Relaxed structures from a DFT study of an O vacancy holding one H in amorphous InGaZnO4 of low density (5.24 g/cm³)

They can include metastable forms and reference structures, such as a clean host or a free molecule. Learned potentials proposed many of the starting structures, and made any amorphous part.

A periodic cell (Ga24HIn24O95Zn24, charge +1), relaxed in HSE06:
168
Lattice="13.4954 0 0 0 13.4954 0 0 0 13.4954" pbc="T T T"
Zn 11.719 1.738 0.046
O 9.743 1.555 0.147
In 3.072 8.088 0.054
O 9.927 9.558 0.068
O 4.667 11.069 0.156
O 4.505 0.855 0.281
Ga 6.044 7.598 0.29
O 1.895 12.557 0.334
In 8.931 13.16 0.273
O 12.758 10.363 0.495
O 12.985 0.269 0.632
Ga 0.78 5.88 0.666
Zn 8.482 2.792 0.828
O 6.065 5.819 0.784
O 2.558 6.265 0.8
O 0.622 4.053 0.892
O 10.662 12.313 1.009
Zn 2.144 2.861 1.145
Ga 11.043 10.549 1.063
In 5.82 12.469 1.122
Zn 8.877 8.331 1.219
O 2.114 9.433 1.2
Zn 3.024 11.189 1.182
Zn 0.219 9.021 1.416
O 3.805 3.591 1.576
O 4.777 7.949 1.617
O 7.833 12.232 1.741
O 13.373 7.052 1.759
In 4.247 5.567 1.875
Zn 1.072 13.468 1.89
O 11.793 2.126 2.07
O 10.201 7.524 2.329
In 11.647 0.03 2.35
In 4.46 1.811 2.392
Zn 13.046 3.54 2.362
O 2.148 1.442 2.598
Zn 11.623 6.364 2.581
O 8.73 3.193 2.672
O 11.143 10.245 2.924
O 6.005 10.81 2.933
O 5.196 13.473 2.86
O 11.426 4.519 2.954
Zn 5.383 9.023 3.046
O 8.389 9.334 3.03
O 13.255 12.505 3.149
Ga 7.849 11.08 3.158
O 3.165 11.198 3.201
Ga 10.428 2.729 3.253
O 5.86 3.076 3.252
O 0.305 9.466 3.414
Zn 2.313 9.559 3.403
O 10.092 0.802 3.461
Ga 10.075 8.847 3.579
Zn 0.543 7.453 3.819
Ga 12.712 10.87 3.783
O 4.224 5.686 3.882
Ga 7.491 2.892 4.006
O 0.415 3.678 4.114
O 2.321 7.844 4.195
In 4.776 11.988 4.245
In 1.702 2.173 4.524
O 12.526 6.568 4.516
O 8.835 11.866 4.501
Ga 8.938 0.202 4.733
In 5.01 4.136 4.938
O 5.262 8.441 4.881
O 3.678 2.509 4.989
In 12.174 4.439 4.973
O 7.693 1.441 5.1
O 10.613 3.062 5.075
O 10.43 8.428 5.305
O 7.084 4.081 5.419
In 3.779 7.069 5.401
O 12.137 11.085 5.519
O 6.254 11.034 5.612
H 1.017 1.024 5.683
Zn 10.296 11.632 5.861
Ga 6.326 9.268 6.078
O 4.256 12.885 6.079
O 9.9 0.023 6.363
In 11.963 7.308 6.382
Zn 4.157 1.415 6.513
Zn 10.604 1.869 6.632
O 4.589 5.48 6.561
O 7.7 8.228 6.736
Ga 9.411 8.774 6.785
O 12.02 5.279 6.889
O 0.048 8.562 6.939
O 12.402 2.292 7.161
In 7.38 3.093 7.167
O 3.062 7.929 7.224
In 13.225 10.62 7.184
O 9.627 10.505 7.317
In 5.718 11.865 7.408
Zn 2.71 12.607 7.358
O 5.547 2.227 7.62
O 2.779 0.989 7.827
In 0.85 1.601 7.791
O 1.049 3.716 7.753
O 0.917 12.153 7.826
Ga 12.727 3.956 7.914
O 10.617 7.893 7.891
O 5.84 9.616 7.913
Zn 8.748 0.089 7.996
O 8.98 2.135 8.008
Ga 1.404 7.903 8
Ga 5.119 5.48 8.29
O 6.899 13.165 8.356
O 3.907 11.446 8.463
O 6.846 4.789 8.552
Zn 6.989 8.063 8.639
In 3.981 9.18 8.712
O 12.211 10.931 8.915
Zn 1.932 4.785 9.025
Ga 10.389 10.828 8.973
O 0.885 6.499 9.06
O 1.869 9.277 9.148
O 5.24 7.223 9.196
O 9.813 12.522 9.27
In 5.654 1.177 9.372
O 3.849 4.749 9.378
O 13.424 0.992 9.557
O 8.453 7.167 9.59
O 12.198 3.793 9.656
Ga 10.202 7.808 9.684
In 0.143 12.397 9.852
Ga 7.857 5.439 9.989
Zn 8.91 2.399 10.065
O 9.872 9.543 10.244
Ga 3.768 12.012 10.241
Ga 12.213 2.067 10.419
O 9.225 4.314 10.367
Zn 10.958 4.989 10.432
O 11.514 6.826 10.546
O 10.505 1.42 10.613
O 7.254 1.563 10.637
O 5.249 12.994 10.642
O 3.699 10.188 10.83
O 2.35 13.009 10.762
O 1.785 4.024 10.87
In 0.144 6.857 10.945
Ga 10.437 13.096 10.898
O 4.424 2.114 10.998
Ga 3.607 3.757 10.981
Zn 5.039 6.535 11.038
Ga 1.848 9.689 10.951
Zn 7.087 12.447 11.201
O 6.898 10.496 11.253
O 0.658 10.962 11.312
O 12.16 12.742 11.393
O 6.853 5.771 11.473
O 1.575 8.128 11.881
O 9.131 12.188 11.879
In 8.699 9.964 12.005
O 12.565 2.718 12.116
O 4.453 4.912 12.124
Zn 5.271 10.042 12.143
Ga 0.675 3.599 12.309
In 5.972 1.561 12.37
O 4.815 8.017 12.378
In 2.859 0.507 12.498
O 0.109 5.538 12.459
Ga 6.168 4.718 12.821
O 1.852 2.23 12.868
In 13.403 12.049 12.982
O 6.952 13.353 13.016
O 6.92 3.153 13.307
O 7.543 8.466 13.403

A periodic cell (Ga24HIn24O95Zn24, charge +1), relaxed in r2SCAN:
168
Lattice="13.4954 0 0 0 13.4954 0 0 0 13.4954" pbc="T T T"
O 9.939 9.456 0.008
In 3.039 8.121 0.146
O 4.593 11.089 0.103
O 9.771 1.518 0.247
Zn 11.749 1.721 0.158
In 8.921 13.125 0.237
O 4.527 0.846 0.29
Ga 6.023 7.62 0.322
O 12.742 10.276 0.534
O 1.855 12.526 0.458
O 12.97 0.235 0.71
Zn 8.466 2.75 0.831
O 6.059 5.835 0.837
Ga 0.777 5.853 0.801
O 2.557 6.261 0.85
O 0.67 4.019 1.022
O 10.645 12.235 0.972
In 5.779 12.507 1.046
Ga 11.006 10.456 1.051
Zn 2.173 2.759 1.241
Zn 8.887 8.244 1.184
O 2.084 9.445 1.333
Zn 3.017 11.174 1.252
Zn 0.193 8.972 1.517
O 3.826 3.567 1.587
O 7.793 12.07 1.604
O 4.753 7.93 1.67
In 4.241 5.558 1.92
O 13.359 7.029 1.871
Zn 1.023 13.434 2.033
O 11.865 2.042 2.186
O 10.17 7.423 2.341
In 11.551 13.451 2.387
In 4.635 1.915 2.504
Zn 13.191 3.398 2.524
O 8.81 3.271 2.633
O 2.158 1.384 2.695
Zn 11.622 6.294 2.671
O 5.321 0.017 2.859
O 11.043 10.156 2.907
O 5.949 10.743 2.901
O 11.556 4.43 3.022
O 8.311 9.229 3.007
O 6.039 3.391 3.129
Zn 5.36 8.955 3.125
Ga 7.806 10.986 3.073
Ga 10.467 2.725 3.24
O 13.163 12.449 3.206
O 3.112 11.276 3.262
O 9.933 0.804 3.404
O 0.23 9.445 3.493
Zn 2.23 9.652 3.532
Ga 9.995 8.753 3.595
Ga 12.577 10.817 3.829
O 4.05 5.64 3.943
Ga 7.597 3.008 3.978
Zn 0.484 7.476 3.984
In 4.827 11.963 4.202
O 0.466 3.457 4.325
O 2.271 7.914 4.278
O 8.706 11.84 4.444
Ga 8.755 0.177 4.644
In 2.034 2.18 4.639
O 12.495 6.477 4.572
O 4.125 2.405 4.744
O 7.351 1.349 4.856
In 5.167 4.26 4.941
O 5.251 8.344 4.941
O 10.477 3.06 5.071
In 12.192 4.313 5.086
O 10.263 8.31 5.335
O 7.24 4.091 5.475
In 3.685 7.049 5.465
O 11.902 10.949 5.516
O 6.221 10.953 5.639
Zn 5.501 1.317 5.76
Zn 10.166 11.652 5.838
O 4.625 13.097 5.971
Ga 6.257 9.21 6.16
O 9.708 0.074 6.281
O 1.875 1.031 6.299
In 11.829 7.232 6.414
Zn 10.471 1.891 6.616
O 4.718 5.527 6.591
O 7.634 8.271 6.936
O 13.479 8.346 6.925
Ga 9.359 8.823 6.852
In 0.009 10.514 6.874
O 11.89 5.218 6.963
Zn 2.953 13.115 7.022
O 12.25 2.36 7.144
In 7.464 3.396 7.387
O 3.004 7.716 7.362
O 9.58 10.56 7.366
In 5.773 11.844 7.449
O 5.719 2.23 7.499
H 0.833 12.399 7.471
In 0.574 1.537 7.822
O 0.958 3.639 7.9
O 10.53 7.88 7.946
Zn 8.79 0.126 8.041
Ga 12.638 3.968 8.034
O 5.692 9.668 7.988
O 9.001 2.203 8.054
Ga 1.295 7.817 8.061
O 1.209 12.931 8.21
O 3.866 11.957 8.33
Ga 5.066 5.59 8.364
O 6.984 13.132 8.425
O 6.833 4.972 8.674
O 12.424 11.068 8.707
Zn 6.971 8.242 8.845
In 3.907 9.031 8.8
Ga 10.601 10.922 8.889
Zn 1.843 4.768 9.126
O 0.799 6.444 9.181
O 1.82 9.227 9.178
O 10.015 12.635 9.197
In 5.747 1.202 9.306
O 5.22 7.284 9.325
O 3.79 4.798 9.399
O 13.299 1.096 9.712
O 12.113 3.853 9.774
O 8.429 7.363 9.823
Ga 10.23 7.934 9.754
In 0.077 12.46 9.977
Zn 8.934 2.498 10.122
Ga 7.856 5.604 10.133
O 10.018 9.7 10.234
Ga 3.736 12.157 10.162
O 9.214 4.428 10.373
Zn 10.935 5.134 10.497
O 7.255 1.729 10.61
Ga 12.133 2.164 10.594
O 11.508 6.935 10.655
O 3.698 10.289 10.7
O 5.274 13.053 10.651
O 10.436 1.475 10.776
O 2.326 13.084 10.825
O 4.438 2.149 10.878
Ga 10.414 13.126 10.915
Ga 3.6 3.766 11
O 1.774 4.017 10.965
Ga 1.848 9.738 10.963
In 0.145 6.898 11.084
Zn 4.986 6.544 11.151
O 6.871 10.419 11.165
Zn 7.057 12.383 11.169
O 0.654 10.988 11.381
O 12.091 12.703 11.497
O 6.824 5.836 11.6
O 9.067 12.176 11.804
O 1.62 8.185 11.936
In 8.7 9.942 11.96
Zn 5.225 10.065 12.093
O 4.442 4.895 12.176
In 5.931 1.562 12.307
O 12.534 2.79 12.277
Ga 0.69 3.608 12.434
O 4.771 8.066 12.419
In 2.812 0.439 12.632
O 0.115 5.54 12.582
Ga 6.155 4.702 12.9
O 1.838 2.198 12.952
O 6.957 13.371 12.954
In 13.366 12.006 13.087
O 6.898 3.118 13.34
O 7.519 8.486 13.415

A periodic cell (Ga24HIn24O95Zn24, charge +1), relaxed in HSE06:
168
Lattice="13.4954 0 0 0 13.4954 0 0 0 13.4954" pbc="T T T"
O 9.936 9.459 0.007
O 4.601 11.125 0.117
Zn 11.746 1.724 0.155
In 3.04 8.107 0.154
O 4.537 0.858 0.252
O 9.765 1.514 0.261
Ga 6.02 7.617 0.328
In 8.914 13.131 0.258
O 12.732 10.286 0.512
O 1.84 12.522 0.474
O 12.935 0.208 0.701
Zn 8.474 2.773 0.832
Ga 0.786 5.845 0.79
O 6.034 5.83 0.83
O 2.564 6.258 0.861
O 0.678 4.019 1.018
O 10.594 12.219 1.039
In 5.764 12.559 1.036
Ga 11.005 10.455 1.051
Zn 2.183 2.754 1.246
Zn 8.891 8.233 1.175
O 2.094 9.437 1.318
Zn 3.018 11.168 1.266
Zn 0.2 8.991 1.499
O 3.824 3.565 1.627
O 7.756 12.143 1.638
O 4.763 7.934 1.673
O 13.362 7.029 1.843
In 4.24 5.555 1.929
Zn 0.995 13.432 2.039
O 11.869 2.038 2.186
O 10.137 7.391 2.354
In 11.538 13.457 2.39
Zn 13.201 3.389 2.526
In 4.631 1.938 2.557
O 8.815 3.268 2.647
Zn 11.621 6.296 2.644
O 2.11 1.396 2.718
O 5.261 0.027 2.845
O 11.063 10.104 2.892
O 5.958 10.747 2.923
O 11.568 4.431 3.003
O 8.326 9.256 2.985
Zn 5.386 8.952 3.131
Ga 7.805 11.007 3.066
Ga 10.478 2.73 3.243
O 6.039 3.393 3.151
O 13.131 12.444 3.205
O 3.125 11.255 3.277
O 9.949 0.817 3.426
O 0.232 9.45 3.474
Ga 9.985 8.736 3.591
Zn 2.217 9.65 3.559
Ga 12.565 10.807 3.824
O 4.084 5.659 3.943
Ga 7.598 3.01 3.986
Zn 0.479 7.479 3.952
In 4.824 11.966 4.194
O 0.475 3.473 4.333
O 2.262 7.905 4.298
O 8.703 11.851 4.441
Ga 8.757 0.182 4.646
O 12.487 6.492 4.565
In 2.018 2.176 4.657
O 7.349 1.348 4.846
O 4.108 2.429 4.758
In 5.17 4.272 4.949
O 5.251 8.344 4.951
O 10.523 3.075 5.068
In 12.206 4.347 5.055
O 10.254 8.291 5.331
O 7.238 4.09 5.48
In 3.688 7.057 5.465
O 11.893 10.93 5.503
O 6.191 10.957 5.646
Zn 5.489 1.32 5.79
Zn 10.166 11.65 5.839
O 4.596 13.099 5.949
Ga 6.246 9.22 6.165
O 9.716 0.078 6.275
O 1.85 1.029 6.305
In 11.832 7.229 6.412
Zn 10.481 1.894 6.602
O 4.717 5.536 6.587
Ga 9.363 8.807 6.847
In 0.031 10.521 6.844
O 11.931 5.212 6.94
O 7.63 8.287 6.926
O 13.457 8.339 6.96
Zn 2.912 13.07 6.989
O 12.246 2.319 7.189
In 7.462 3.409 7.386
O 2.997 7.726 7.355
O 9.59 10.54 7.362
In 5.735 11.848 7.436
O 5.717 2.267 7.506
H 0.833 12.394 7.509
In 0.575 1.526 7.845
O 0.947 3.617 7.921
O 10.52 7.851 7.938
Zn 8.789 0.131 8.026
O 8.994 2.224 8.042
Ga 12.627 3.944 8.023
O 5.679 9.666 7.986
Ga 1.295 7.82 8.068
O 1.198 12.939 8.235
O 3.846 11.935 8.318
O 6.952 13.189 8.284
Ga 5.063 5.583 8.359
O 6.836 4.977 8.672
O 12.4 11.082 8.694
Zn 6.967 8.211 8.819
In 3.904 9.03 8.788
Ga 10.588 10.919 8.888
Zn 1.826 4.756 9.144
O 0.823 6.457 9.212
O 1.844 9.205 9.198
O 9.96 12.612 9.22
In 5.787 1.207 9.288
O 5.213 7.279 9.315
O 3.785 4.791 9.378
O 13.301 1.08 9.731
Ga 10.234 7.925 9.746
O 12.098 3.843 9.762
O 8.437 7.35 9.807
In 0.031 12.442 9.959
Zn 8.953 2.501 10.117
Ga 7.863 5.602 10.133
Ga 3.755 12.162 10.149
O 10.014 9.686 10.23
O 9.217 4.434 10.392
Zn 10.947 5.126 10.519
O 7.288 1.691 10.601
Ga 12.139 2.163 10.592
O 5.319 13.036 10.578
O 11.518 6.937 10.657
O 3.708 10.294 10.698
O 10.45 1.464 10.775
O 4.507 2.173 10.842
O 2.383 13.093 10.852
Ga 10.403 13.12 10.922
Ga 3.63 3.762 10.968
O 1.802 3.972 10.97
Ga 1.862 9.752 10.965
In 0.149 6.917 11.094
Zn 5 6.559 11.153
O 6.885 10.429 11.22
Zn 7.06 12.384 11.216
O 0.68 11.02 11.366
O 12.075 12.669 11.492
O 6.831 5.843 11.596
O 9.079 12.176 11.842
O 1.601 8.212 11.951
In 8.716 9.946 11.961
O 4.456 4.893 12.15
Zn 5.217 10.076 12.112
In 5.95 1.578 12.289
O 12.545 2.792 12.271
Ga 0.71 3.586 12.434
O 4.762 8.07 12.434
O 0.154 5.538 12.563
In 2.81 0.419 12.659
Ga 6.157 4.711 12.889
O 1.828 2.167 12.974
O 6.962 13.397 12.961
In 13.37 12.005 13.073
O 6.915 3.133 13.313
O 7.522 8.455 13.409
